Relaxed structures from a DFT study of MoO2Cl2 adsorbed on bare Cu(100)

They can include metastable forms and reference structures, such as a clean host or a free molecule. Learned potentials proposed many of the starting structures, and made any amorphous part.

A slab (Cl2Cu64MoO2), relaxed in r2SCAN+rVV10 with the first 32 atoms held:
69
Lattice="10.07 0 0 0 10.07 0 0 0 26" pbc="T T F"
Cu 1.259 1.259 5
Cu 3.776 1.259 5
Cu 6.294 1.259 5
Cu 8.811 1.259 5
Cu 1.259 3.776 5
Cu 3.776 3.776 5
Cu 6.294 3.776 5
Cu 8.811 3.776 5
Cu 1.259 6.294 5
Cu 3.776 6.294 5
Cu 6.294 6.294 5
Cu 8.811 6.294 5
Cu 1.259 8.811 5
Cu 3.776 8.811 5
Cu 6.294 8.811 5
Cu 8.811 8.811 5
Cu 0 0 6.78
Cu 2.518 0 6.78
Cu 5.035 0 6.78
Cu 7.553 0 6.78
Cu 0 2.518 6.78
Cu 2.518 2.518 6.78
Cu 5.035 2.518 6.78
Cu 7.553 2.518 6.78
Cu 0 5.035 6.78
Cu 2.518 5.035 6.78
Cu 5.035 5.035 6.78
Cu 7.553 5.035 6.78
Cu 0 7.553 6.78
Cu 2.518 7.553 6.78
Cu 5.035 7.553 6.78
Cu 7.553 7.553 6.78
Cu 1.253 3.768 8.548
Cu 1.265 1.252 8.563
Cu 3.79 1.277 8.585
Cu 6.291 1.277 8.573
Cu 8.8 1.271 8.583
Cu 3.788 3.772 8.574
Cu 6.306 3.793 8.62
Cu 8.788 3.772 8.599
Cu 1.262 6.3 8.558
Cu 3.788 6.295 8.574
Cu 6.292 6.284 8.597
Cu 8.799 6.281 8.575
Cu 1.262 8.817 8.571
Cu 3.776 8.797 8.577
Cu 6.28 8.794 8.572
Cu 8.823 8.813 8.552
Cu 2.519 0.003 10.305
Cu 0.028 2.516 10.295
Cu 2.507 2.521 10.305
Cu 0.034 5.039 10.29
Cu 2.474 5.015 10.283
Cu 2.486 7.558 10.299
Cu 7.587 7.594 10.289
Cu 10.069 7.551 10.297
Cu 7.558 10.031 10.28
Cu 5.027 10.068 10.277
Cu 10.069 10.069 10.305
Cu 7.602 2.449 10.389
Cu 4.993 2.514 10.411
Cu 4.956 5.018 10.359
Cu 7.626 5.09 10.41
Cu 5.043 7.604 10.39
O 6.345 2.409 12.002
O 7.595 4.903 12.395
Cl 4.812 6.431 12.386
Mo 6.057 4.105 12.47
Cl 4.998 3.93 14.473

A slab (Cl2Cu64MoO2), relaxed in r2SCAN+rVV10 with the first 32 atoms held:
69
Lattice="10.07 0 0 0 10.07 0 0 0 26" pbc="T T F"
Cu 1.259 1.259 5
Cu 3.776 1.259 5
Cu 6.294 1.259 5
Cu 8.811 1.259 5
Cu 1.259 3.776 5
Cu 3.776 3.776 5
Cu 6.294 3.776 5
Cu 8.811 3.776 5
Cu 1.259 6.294 5
Cu 3.776 6.294 5
Cu 6.294 6.294 5
Cu 8.811 6.294 5
Cu 1.259 8.811 5
Cu 3.776 8.811 5
Cu 6.294 8.811 5
Cu 8.811 8.811 5
Cu 0 0 6.78
Cu 2.518 0 6.78
Cu 5.035 0 6.78
Cu 7.553 0 6.78
Cu 0 2.518 6.78
Cu 2.518 2.518 6.78
Cu 5.035 2.518 6.78
Cu 7.553 2.518 6.78
Cu 0 5.035 6.78
Cu 2.518 5.035 6.78
Cu 5.035 5.035 6.78
Cu 7.553 5.035 6.78
Cu 0 7.553 6.78
Cu 2.518 7.553 6.78
Cu 5.035 7.553 6.78
Cu 7.553 7.553 6.78
Cu 1.26 1.248 8.555
Cu 3.789 1.268 8.581
Cu 6.286 1.283 8.598
Cu 8.801 1.267 8.569
Cu 1.242 3.787 8.57
Cu 3.8 3.778 8.575
Cu 6.313 3.766 8.621
Cu 8.797 3.784 8.604
Cu 1.242 6.292 8.574
Cu 3.795 6.281 8.582
Cu 6.293 6.285 8.575
Cu 8.814 6.288 8.572
Cu 1.264 8.806 8.569
Cu 3.77 8.804 8.562
Cu 6.287 8.819 8.551
Cu 8.813 8.809 8.564
Cu 2.517 0.002 10.303
Cu 0.037 2.48 10.293
Cu 2.479 2.512 10.279
Cu 2.518 5.044 10.268
Cu 0.001 7.577 10.3
Cu 2.519 7.551 10.302
Cu 5.035 7.566 10.307
Cu 7.531 7.6 10.291
Cu 5.031 10.041 10.294
Cu 7.553 10.047 10.294
Cu 0.002 10.064 10.294
Cu 4.974 2.454 10.396
Cu 7.6 2.471 10.393
Cu 0.057 5.021 10.385
Cu 5.031 5.086 10.413
Cu 7.547 5.122 10.367
O 4.931 3.716 11.947
Cl 9.039 5.163 12.405
Mo 6.532 4.282 12.543
Cl 7.584 2.18 12.768
O 6.347 5.418 13.762

A slab (Cl2Cu64MoO2), relaxed in r2SCAN+rVV10 with the first 32 atoms held:
69
Lattice="10.07 0 0 0 10.07 0 0 0 26" pbc="T T F"
Cu 1.259 1.259 5
Cu 3.776 1.259 5
Cu 6.294 1.259 5
Cu 8.811 1.259 5
Cu 1.259 3.776 5
Cu 3.776 3.776 5
Cu 6.294 3.776 5
Cu 8.811 3.776 5
Cu 1.259 6.294 5
Cu 3.776 6.294 5
Cu 6.294 6.294 5
Cu 8.811 6.294 5
Cu 1.259 8.811 5
Cu 3.776 8.811 5
Cu 6.294 8.811 5
Cu 8.811 8.811 5
Cu 0 0 6.78
Cu 2.518 0 6.78
Cu 5.035 0 6.78
Cu 7.553 0 6.78
Cu 0 2.518 6.78
Cu 2.518 2.518 6.78
Cu 5.035 2.518 6.78
Cu 7.553 2.518 6.78
Cu 0 5.035 6.78
Cu 2.518 5.035 6.78
Cu 5.035 5.035 6.78
Cu 7.553 5.035 6.78
Cu 0 7.553 6.78
Cu 2.518 7.553 6.78
Cu 5.035 7.553 6.78
Cu 7.553 7.553 6.78
Cu 8.811 8.81 8.544
Cu 1.24 1.248 8.6
Cu 3.78 1.261 8.55
Cu 6.325 1.266 8.597
Cu 8.821 1.254 8.591
Cu 1.259 3.755 8.565
Cu 3.78 3.78 8.566
Cu 6.319 3.784 8.604
Cu 8.796 3.774 8.59
Cu 1.246 6.301 8.57
Cu 3.768 6.288 8.561
Cu 6.301 6.307 8.589
Cu 8.8 6.302 8.583
Cu 1.251 8.8 8.573
Cu 3.77 8.813 8.554
Cu 6.295 8.82 8.567
Cu 5.02 0.006 10.29
Cu 7.508 0.011 10.347
Cu 2.555 2.516 10.305
Cu 5.028 2.518 10.298
Cu 0.036 5.039 10.3
Cu 2.512 5.027 10.316
Cu 4.999 5.04 10.301
Cu 2.528 7.545 10.3
Cu 5.011 7.562 10.29
Cu 7.506 7.588 10.346
Cu 0.051 10.045 10.346
Cu 2.542 10.068 10.297
Cu 0.078 2.495 10.393
Cu 7.525 2.507 10.401
Cu 7.529 5.11 10.392
Cu 0.028 7.501 10.367
O 8.87 2.364 11.964
Cl 8.822 8.855 11.982
Mo 9.212 4.092 12.386
Cl 7.247 5.285 12.793
O 0.37 4.427 13.482

A slab (Cl2Cu64MoO2), relaxed in r2SCAN+rVV10 with the first 32 atoms held:
69
Lattice="10.07 0 0 0 10.07 0 0 0 26" pbc="T T F"
Cu 1.259 1.259 5
Cu 3.776 1.259 5
Cu 6.294 1.259 5
Cu 8.811 1.259 5
Cu 1.259 3.776 5
Cu 3.776 3.776 5
Cu 6.294 3.776 5
Cu 8.811 3.776 5
Cu 1.259 6.294 5
Cu 3.776 6.294 5
Cu 6.294 6.294 5
Cu 8.811 6.294 5
Cu 1.259 8.811 5
Cu 3.776 8.811 5
Cu 6.294 8.811 5
Cu 8.811 8.811 5
Cu 0 0 6.78
Cu 2.518 0 6.78
Cu 5.035 0 6.78
Cu 7.553 0 6.78
Cu 0 2.518 6.78
Cu 2.518 2.518 6.78
Cu 5.035 2.518 6.78
Cu 7.553 2.518 6.78
Cu 0 5.035 6.78
Cu 2.518 5.035 6.78
Cu 5.035 5.035 6.78
Cu 7.553 5.035 6.78
Cu 0 7.553 6.78
Cu 2.518 7.553 6.78
Cu 5.035 7.553 6.78
Cu 7.553 7.553 6.78
Cu 1.262 3.775 8.545
Cu 1.267 1.266 8.575
Cu 3.764 1.27 8.566
Cu 6.317 1.256 8.555
Cu 8.821 1.281 8.602
Cu 3.768 3.79 8.584
Cu 6.293 3.791 8.592
Cu 8.82 3.77 8.588
Cu 1.252 6.292 8.566
Cu 3.768 6.283 8.594
Cu 6.287 6.272 8.602
Cu 8.803 6.263 8.601
Cu 1.259 8.815 8.559
Cu 3.78 8.818 8.557
Cu 6.291 8.811 8.566
Cu 8.809 8.809 8.551
Cu 5.041 0.007 10.315
Cu 0.021 2.471 10.349
Cu 5.034 2.458 10.285
Cu 2.487 5.082 10.349
Cu 10.058 5.076 10.346
Cu 2.514 7.571 10.292
Cu 5.028 7.6 10.301
Cu 7.551 7.564 10.3
Cu 10.067 7.566 10.291
Cu 0.001 10.046 10.296
Cu 7.553 10.046 10.305
Cu 2.525 10.056 10.298
Cu 2.571 2.484 10.372
Cu 7.579 2.463 10.382
Cu 4.967 5.1 10.407
Cu 7.568 5.056 10.399
O 7.628 3.72 12.019
Cl 1.24 3.759 11.987
Mo 5.883 3.47 12.331
O 5.035 4.986 12.404
Cl 5.351 2.001 13.961

A slab (Cl2Cu64MoO2), relaxed in rev-vdW-DF2 with the first 32 atoms held:
69
Lattice="10.204 0 0 0 10.204 0 0 0 26.3458" pbc="T T F"
Cu 1.276 1.276 5.066
Cu 3.826 1.276 5.066
Cu 6.378 1.276 5.066
Cu 8.928 1.276 5.066
Cu 1.276 3.826 5.066
Cu 3.826 3.826 5.066
Cu 6.378 3.826 5.066
Cu 8.928 3.826 5.066
Cu 1.276 6.378 5.066
Cu 3.826 6.378 5.066
Cu 6.378 6.378 5.066
Cu 8.928 6.378 5.066
Cu 1.276 8.928 5.066
Cu 3.826 8.928 5.066
Cu 6.378 8.928 5.066
Cu 8.928 8.928 5.066
Cu 0 0 6.87
Cu 2.551 0 6.87
Cu 5.102 0 6.87
Cu 7.653 0 6.87
Cu 0 2.551 6.87
Cu 2.551 2.551 6.87
Cu 5.102 2.551 6.87
Cu 7.653 2.551 6.87
Cu 0 5.102 6.87
Cu 2.551 5.102 6.87
Cu 5.102 5.102 6.87
Cu 7.653 5.102 6.87
Cu 0 7.653 6.87
Cu 2.551 7.653 6.87
Cu 5.102 7.653 6.87
Cu 7.653 7.653 6.87
Cu 1.281 1.269 8.674
Cu 3.839 1.293 8.697
Cu 6.373 1.294 8.685
Cu 8.918 1.288 8.693
Cu 1.27 3.818 8.657
Cu 3.838 3.821 8.684
Cu 6.39 3.843 8.729
Cu 8.906 3.823 8.708
Cu 1.279 6.384 8.666
Cu 3.839 6.38 8.684
Cu 6.376 6.369 8.706
Cu 8.918 6.366 8.683
Cu 1.278 8.936 8.68
Cu 3.827 8.914 8.688
Cu 6.363 8.912 8.682
Cu 8.941 8.931 8.662
Cu 2.552 0.002 10.441
Cu 10.202 -0.001 10.439
Cu 0.025 2.55 10.431
Cu 2.538 2.554 10.44
Cu 0.037 5.106 10.421
Cu 2.513 5.084 10.412
Cu -0.001 7.653 10.431
Cu 2.519 7.658 10.429
Cu 7.687 7.696 10.419
Cu 5.095 10.203 10.412
Cu 7.658 10.167 10.414
Cu 5.056 2.549 10.543
Cu 7.701 2.485 10.516
Cu 5.028 5.082 10.482
Cu 7.729 5.158 10.534
Cu 5.109 7.701 10.522
O 6.427 2.489 12.158
Cl 4.902 6.514 12.546
Mo 6.145 4.194 12.624
O 7.694 4.986 12.552
Cl 5.091 4.029 14.638

A slab (Cl2Cu64MoO2), relaxed in vdW-DF2 with the first 32 atoms held:
69
Lattice="10.6168 0 0 0 10.6168 0 0 0 27.4118" pbc="T T F"
Cu 1.327 1.327 5.271
Cu 3.981 1.327 5.271
Cu 6.636 1.327 5.271
Cu 9.289 1.327 5.271
Cu 1.327 3.981 5.271
Cu 3.981 3.981 5.271
Cu 6.636 3.981 5.271
Cu 9.289 3.981 5.271
Cu 1.327 6.636 5.271
Cu 3.981 6.636 5.271
Cu 6.636 6.636 5.271
Cu 9.289 6.636 5.271
Cu 1.327 9.289 5.271
Cu 3.981 9.289 5.271
Cu 6.636 9.289 5.271
Cu 9.289 9.289 5.271
Cu 0 0 7.148
Cu 2.655 0 7.148
Cu 5.308 0 7.148
Cu 7.963 0 7.148
Cu 0 2.655 7.148
Cu 2.655 2.655 7.148
Cu 5.308 2.655 7.148
Cu 7.963 2.655 7.148
Cu 0 5.308 7.148
Cu 2.655 5.308 7.148
Cu 5.308 5.308 7.148
Cu 7.963 5.308 7.148
Cu 0 7.963 7.148
Cu 2.655 7.963 7.148
Cu 5.308 7.963 7.148
Cu 7.963 7.963 7.148
Cu 1.322 1.315 9.018
Cu 3.986 1.343 9.046
Cu 9.27 1.348 9.042
Cu 6.624 1.358 9.044
Cu 1.315 3.967 8.997
Cu 3.997 3.967 9.028
Cu 1.339 6.643 9.007
Cu 4.007 6.638 9.041
Cu 9.287 6.628 9.024
Cu 1.331 9.3 9.028
Cu 3.986 9.261 9.047
Cu 6.611 9.267 9.036
Cu 9.306 9.302 9.002
Cu 6.658 3.995 9.072
Cu 9.258 3.985 9.072
Cu 6.636 6.627 9.069
Cu 2.603 2.648 10.847
Cu 0.009 2.651 10.85
Cu 0.068 5.313 10.827
Cu 2.631 5.284 10.811
Cu 0.003 7.965 10.842
Cu 2.611 7.962 10.837
Cu 8.015 8.035 10.82
Cu 5.297 10.612 10.823
Cu 7.967 10.588 10.825
Cu 10.613 0.001 10.853
Cu 8.02 2.566 10.937
Cu 5.235 5.272 10.867
Cu 8.098 5.419 10.939
Cu 2.649 10.615 10.854
Cu 5.189 2.605 10.965
Cu 5.314 8.022 10.98
O 6.566 2.865 12.581
O 7.968 5.296 13.044
Mo 6.369 4.572 13.159
Cl 5.221 6.995 13.177
Cl 5.285 4.334 15.199

A slab (Cl2Cu64MoO2), relaxed in rev-vdW-DF2 with the first 32 atoms held:
69
Lattice="10.204 0 0 0 10.204 0 0 0 26.3458" pbc="T T F"
Cu 1.276 1.276 5.066
Cu 3.826 1.276 5.066
Cu 6.378 1.276 5.066
Cu 8.928 1.276 5.066
Cu 1.276 3.826 5.066
Cu 3.826 3.826 5.066
Cu 6.378 3.826 5.066
Cu 8.928 3.826 5.066
Cu 1.276 6.378 5.066
Cu 3.826 6.378 5.066
Cu 6.378 6.378 5.066
Cu 8.928 6.378 5.066
Cu 1.276 8.928 5.066
Cu 3.826 8.928 5.066
Cu 6.378 8.928 5.066
Cu 8.928 8.928 5.066
Cu 0 0 6.87
Cu 2.551 0 6.87
Cu 5.102 0 6.87
Cu 7.653 0 6.87
Cu 0 2.551 6.87
Cu 2.551 2.551 6.87
Cu 5.102 2.551 6.87
Cu 7.653 2.551 6.87
Cu 0 5.102 6.87
Cu 2.551 5.102 6.87
Cu 5.102 5.102 6.87
Cu 7.653 5.102 6.87
Cu 0 7.653 6.87
Cu 2.551 7.653 6.87
Cu 5.102 7.653 6.87
Cu 7.653 7.653 6.87
Cu 1.283 1.281 8.684
Cu 3.816 1.289 8.679
Cu 6.399 1.274 8.667
Cu 8.937 1.297 8.712
Cu 1.279 3.825 8.653
Cu 3.821 3.839 8.695
Cu 6.376 3.84 8.702
Cu 8.935 3.82 8.698
Cu 8.921 6.349 8.71
Cu 1.269 6.378 8.674
Cu 3.82 6.365 8.704
Cu 6.37 6.356 8.711
Cu 1.275 8.931 8.669
Cu 3.829 8.935 8.666
Cu 6.376 8.928 8.674
Cu 8.927 8.926 8.662
Cu 5.108 0.004 10.444
Cu 5.101 2.493 10.428
Cu 2.548 7.671 10.428
Cu 5.095 7.7 10.433
Cu 7.651 7.665 10.436
Cu 10.2 7.667 10.427
Cu 0.001 10.181 10.432
Cu 2.559 10.19 10.433
Cu 7.653 10.18 10.44
Cu 0.018 2.504 10.476
Cu 2.602 2.518 10.497
Cu 7.678 2.496 10.511
Cu 2.522 5.147 10.472
Cu 7.669 5.126 10.52
Cu 10.193 5.144 10.471
Cu 5.038 5.165 10.538
Cl 1.249 3.803 12.135
O 7.727 3.781 12.181
Mo 5.978 3.536 12.487
O 5.114 5.051 12.57
Cl 5.444 2.048 14.106

A slab (Cl2Cu64MoO2), relaxed in vdW-DF2 with the first 32 atoms held:
69
Lattice="10.6168 0 0 0 10.6168 0 0 0 27.4118" pbc="T T F"
Cu 1.327 1.327 5.271
Cu 3.981 1.327 5.271
Cu 6.636 1.327 5.271
Cu 9.289 1.327 5.271
Cu 1.327 3.981 5.271
Cu 3.981 3.981 5.271
Cu 6.636 3.981 5.271
Cu 9.289 3.981 5.271
Cu 1.327 6.636 5.271
Cu 3.981 6.636 5.271
Cu 6.636 6.636 5.271
Cu 9.289 6.636 5.271
Cu 1.327 9.289 5.271
Cu 3.981 9.289 5.271
Cu 6.636 9.289 5.271
Cu 9.289 9.289 5.271
Cu 0 0 7.148
Cu 2.655 0 7.148
Cu 5.308 0 7.148
Cu 7.963 0 7.148
Cu 0 2.655 7.148
Cu 2.655 2.655 7.148
Cu 5.308 2.655 7.148
Cu 7.963 2.655 7.148
Cu 0 5.308 7.148
Cu 2.655 5.308 7.148
Cu 5.308 5.308 7.148
Cu 7.963 5.308 7.148
Cu 0 7.963 7.148
Cu 2.655 7.963 7.148
Cu 5.308 7.963 7.148
Cu 7.963 7.963 7.148
Cu 1.333 1.333 9.046
Cu 6.653 1.335 9.014
Cu 3.968 1.356 9.047
Cu 1.33 3.953 9.034
Cu 4.001 6.629 9.029
Cu 9.259 6.619 9.03
Cu 1.321 6.651 8.994
Cu 1.325 9.293 9.019
Cu 3.983 9.295 9.004
Cu 6.636 9.286 9.008
Cu 9.29 9.285 9.004
Cu 9.305 1.355 9.071
Cu 3.98 3.975 9.07
Cu 6.631 4.003 9.061
Cu 9.294 3.957 9.067
Cu 6.627 6.6 9.083
Cu 0.019 5.367 10.806
Cu 2.599 5.373 10.805
Cu 2.653 7.965 10.842
Cu 5.3 8.024 10.841
Cu 10.614 7.96 10.845
Cu 2.673 10.562 10.83
Cu 5.317 10.608 10.842
Cu 7.96 10.579 10.842
Cu 10.605 10.555 10.834
Cu 5.319 2.575 10.893
Cu 7.984 2.564 10.925
Cu 8.039 5.37 10.935
Cu 7.963 7.983 10.852
Cu 2.752 2.63 10.973
Cu 10.572 2.624 10.951
Cu 5.203 5.414 10.966
O 7.917 3.917 12.662
Cl 1.337 2.791 12.856
Mo 6.171 3.666 13.036
O 5.27 5.183 13.068
Cl 5.672 2.158 14.701
